Relaxed surfaces of BaSrDySbO6 (F-43m)

Miller indices refer to the conventional cell with roughly a = 8.5 Å. A slab's termination, or an adsorbate's site, needn't be the most stable one. Unless it was free, the lattice is the bulk crystal's, which may come from another functional.

A (100) slab (3 Ba, 3 Dy, 18 O, 3 Sb and 3 Sr atoms), relaxed in r2SCAN with the first 10 atoms held:
30
Lattice="5.9219 0 0 0 5.9219 0 0 0 26.3822" pbc="T T F"
Sb 2.961 0 12.087
O 1.561 1.4 12.087
O 4.361 1.4 12.087
Dy 0 2.961 12.087
O 1.561 4.522 12.087
O 4.361 4.522 12.087
O 2.961 0 14.067
Sr 0 0 14.181
Ba 2.961 2.961 14.181
O 0 2.961 14.295
Dy 2.961 0 7.884
O 1.4 1.591 7.95
O 4.522 1.591 7.95
O 1.4 4.331 7.95
O 4.522 4.331 7.95
Sb 0 2.961 8.036
Sr 2.961 2.961 9.844
O 0 2.961 9.943
Ba 0 0 9.976
O 2.961 0 10.037
Dy 2.961 0 16.332
O 1.406 1.566 16.276
O 4.516 1.566 16.276
Sb 0 2.961 16.297
O 1.406 4.356 16.276
O 4.516 4.356 16.276
Sr 2.961 2.961 18.024
Ba 0 0 18.303
O 0 2.961 18.278
O 2.961 0 18.49

A (100) slab (6 Ba, 6 Dy, 36 O, 6 Sb and 6 Sr atoms), relaxed in r2SCAN with the first 28 atoms held:
60
Lattice="8.3748 0 0 0 8.3748 0 0 0 28.3622" pbc="T T F"
O 6.281 2.094 11.974
O 2.094 6.281 11.974
Sr 0 0 12.087
Ba 4.187 0 12.087
Ba 0 4.187 12.087
Sr 4.187 4.187 12.087
O 2.094 2.094 12.201
O 6.281 6.281 12.201
O 2.094 0.114 14.181
O 0.114 2.094 14.181
Sb 2.094 2.094 14.181
O 4.074 2.094 14.181
Dy 6.281 2.094 14.181
O 2.094 4.074 14.181
O 6.281 4.301 14.181
Dy 2.094 6.281 14.181
O 4.301 6.281 14.181
Sb 6.281 6.281 14.181
O 8.261 6.281 14.181
O 6.281 8.261 14.181
O 2.094 2.094 16.161
O 6.281 6.281 16.161
Ba 0 0 16.275
Sr 4.187 0 16.275
Sr 0 4.187 16.275
Ba 4.187 4.187 16.275
O 6.281 2.094 16.389
O 2.094 6.281 16.389
O 6.194 1.589 8.04
O 2.181 6.786 8.04
Ba 0 0 8.217
Sr 4.187 0 8.462
Sb 6.258 2.042 9.937
Sb 2.116 6.333 9.937
O 4.247 1.917 10.044
O 8.274 1.963 10.015
O 0.1 6.412 10.015
O 4.128 6.458 10.044
O 2.07 0.031 10.091
Dy 2.083 2.254 10.124
O 6.201 3.993 10.103
O 2.174 4.382 10.103
Dy 6.292 6.121 10.124
O 6.305 8.344 10.091
Dy 2.083 1.933 18.238
Dy 6.292 6.441 18.238
O 6.201 0.195 18.259
O 8.274 2.225 18.348
O 4.247 2.271 18.318
O 2.07 4.156 18.271
O 6.305 4.218 18.271
O 4.128 6.104 18.318
O 0.1 6.15 18.348
O 2.174 8.18 18.259
Sb 6.258 2.145 18.425
Sb 2.116 6.229 18.425
Sr 4.187 4.187 19.9
Ba 0 4.187 20.145
O 6.194 2.599 20.323
O 2.181 5.776 20.323

A (311) slab (5 Ba, 5 Dy, 30 O, 5 Sb and 5 Sr atoms), relaxed in r2SCAN with the first 16 atoms held:
50
Lattice="5.9219 0 0 -2.9609 9.8204 0 0 0 28.4255" pbc="T T F"
Sb 0 3.571 12.353
Ba 0 0 12.984
O -1.4 4.837 12.95
O 1.4 4.837 12.95
O 0 9.772 13.087
Dy 2.961 6.249 13.616
O 0 2.727 14.144
Sr 2.961 2.678 14.247
O -1.4 7.661 14.281
O 1.4 7.661 14.281
Sb 0 8.928 14.878
O 1.561 0.374 15.475
O 4.361 0.374 15.475
Ba 0 5.357 15.51
O 2.961 5.308 15.612
Dy 0 1.786 16.141
O -0.175 3.547 7.776
Ba -0.057 9.184 8.043
O 3.157 9.133 8.184
Dy -0.057 5.37 8.599
O 2.655 1.585 9.072
Sr 0.126 1.708 9.097
O -1.745 6.546 9.202
O 1.376 6.958 9.164
Sb 2.965 8.02 9.776
Ba 2.959 4.402 10.476
O 1.672 9.359 10.531
O 0.07 4.519 10.593
O -1.382 8.972 10.606
Dy 2.964 0.883 11.052
O 2.78 7.076 11.581
Sr 0.115 7.16 11.566
O 1.384 2.278 11.829
O 4.467 2.373 11.785
Sr 2.978 7.887 16.498
O 1.693 3.111 16.733
O -0.019 8.079 16.722
O 4.513 3.323 16.847
Sb 2.943 4.483 17.48
Ba 2.986 1.041 17.958
O -1.688 5.934 18.016
O 1.31 5.518 18.081
O 0.158 1.065 18.248
Dy -0.009 7.188 18.618
Sr -0.221 3.471 19.128
O 3.158 3.453 19.121
O 1.761 8.523 19.064
O -1.224 8.856 19.606
Sb -2.891 9.723 19.774
O -0.352 1.218 20.989

A (210) slab (6 Ba, 6 Dy, 36 O, 6 Sb and 6 Sr atoms), relaxed in r2SCAN with the first 30 atoms held:
60
Lattice="8.3748 0 0 -4.1874 9.3633 0 0 0 27.8198" pbc="T T F"
O 2.094 1.924 11.442
Sb -2.094 6.554 11.544
O -0.114 6.554 11.544
Dy 2.094 6.554 11.544
O 4.301 6.554 11.544
O 6.281 1.822 11.645
O -2.094 8.325 12.429
Sr 0 3.745 12.48
Ba 4.187 3.745 12.48
O 2.094 8.529 12.531
O -2.094 5.669 13.315
O -0.114 0.936 13.416
Dy 2.094 0.936 13.416
O 4.301 0.936 13.416
Sb 6.281 0.936 13.416
O 2.094 5.567 13.518
O 6.281 2.707 14.302
O 2.094 2.911 14.403
Ba 0 7.491 14.353
Sr 4.187 7.491 14.353
O 6.281 0.051 15.187
Dy -2.094 4.682 15.289
O 0.114 4.682 15.289
Sb 2.094 4.682 15.289
O 4.074 4.682 15.289
O -2.094 9.312 15.391
Ba 0 1.873 16.225
Sr 4.187 1.873 16.225
O 2.094 6.453 16.174
O -2.094 6.656 16.276
O 2.147 4.09 8.116
Ba 0.258 5.688 8.846
O 2.129 0.969 8.965
Sr 3.91 5.516 9.089
O 2.215 7.225 9.431
O 0.045 2.836 9.642
Sb 2.088 2.793 9.579
O 4.145 2.872 9.675
Dy 6.284 2.815 9.835
O -2.087 7.404 9.779
Ba -4.032 9.246 10.416
Sr -0.473 9.34 10.549
O -2.095 4.739 10.616
O 2.056 4.494 10.737
O -0.074 8.341 17.069
O 4.279 8.406 17.053
Dy 2.088 8.529 17.098
O 6.25 3.701 17.18
O 2.119 3.821 17.151
Sb -2.081 8.444 17.192
O 2.203 0.947 17.829
O 6.2 1.132 18.115
Sr -0.441 5.733 18.082
Ba 4.419 5.716 18.181
O -2.079 7.412 18.81
Dy 2.105 2.647 18.922
Sb 6.28 2.903 18.938
O -0.092 2.815 19.01
O 4.28 2.923 19.091
O -2.019 4.632 19.733

A (111) slab (6 Ba, 6 Dy, 36 O, 6 Sb and 6 Sr atoms), relaxed in r2SCAN with the first 22 atoms held:
60
Lattice="5.9219 0 0 0 10.257 0 0 0 30.3056" pbc="T T F"
Dy 0 0 12.735
Dy 2.961 5.129 12.735
Ba 0 3.419 13.944
Ba 2.961 8.548 13.944
O 1.561 0.901 14.01
O 4.361 0.901 14.01
O 2.961 3.326 14.01
O 1.4 6.03 14.01
O 4.522 6.03 14.01
O 0 8.455 14.01
Sb 2.961 1.71 15.153
Sb 0 6.838 15.153
O 2.961 0.093 16.296
O 1.561 2.518 16.296
O 4.361 2.518 16.296
O 0 5.221 16.296
O 1.4 7.646 16.296
O 4.522 7.646 16.296
Sr 0 0 16.362
Sr 2.961 5.129 16.362
Dy 0 3.419 17.57
Dy 2.961 8.548 17.57
Dy 2.961 1.672 8.078
O 2.961 10.086 8.885
O 1.411 2.457 9.09
O 4.511 2.457 9.09
O 0 4.968 9.168
Ba 2.961 5.403 9.195
Ba 0 9.856 9.227
O 1.511 7.688 9.35
O 4.411 7.688 9.35
Sb 0 3.387 10.246
Sb 2.961 8.552 10.309
Sr 0 6.644 11.109
O 0 1.822 11.435
O 1.451 4.179 11.384
O 4.471 4.179 11.384
O 1.615 9.579 11.368
O 4.307 9.579 11.368
O 2.961 6.999 11.564
Sr 2.961 1.719 11.693
O 0 1.445 18.684
Ba 2.961 1.658 18.697
O 2.961 6.604 18.662
Ba 0 6.972 18.924
O 1.564 4.136 18.976
O 4.357 4.136 18.976
O 1.46 9.398 18.964
O 4.462 9.398 18.964
Sb 2.961 5.124 20.016
Sb 0 0.018 20.063
Sr 2.961 8.165 20.941
Sr 0 4.099 21.007
O 1.538 6.032 20.972
O 4.384 6.032 20.972
O 1.409 1.054 21.125
O 4.513 1.054 21.125
O 0 8.782 21.238
O 2.961 3.633 21.441
Dy 2.961 1.762 22.198
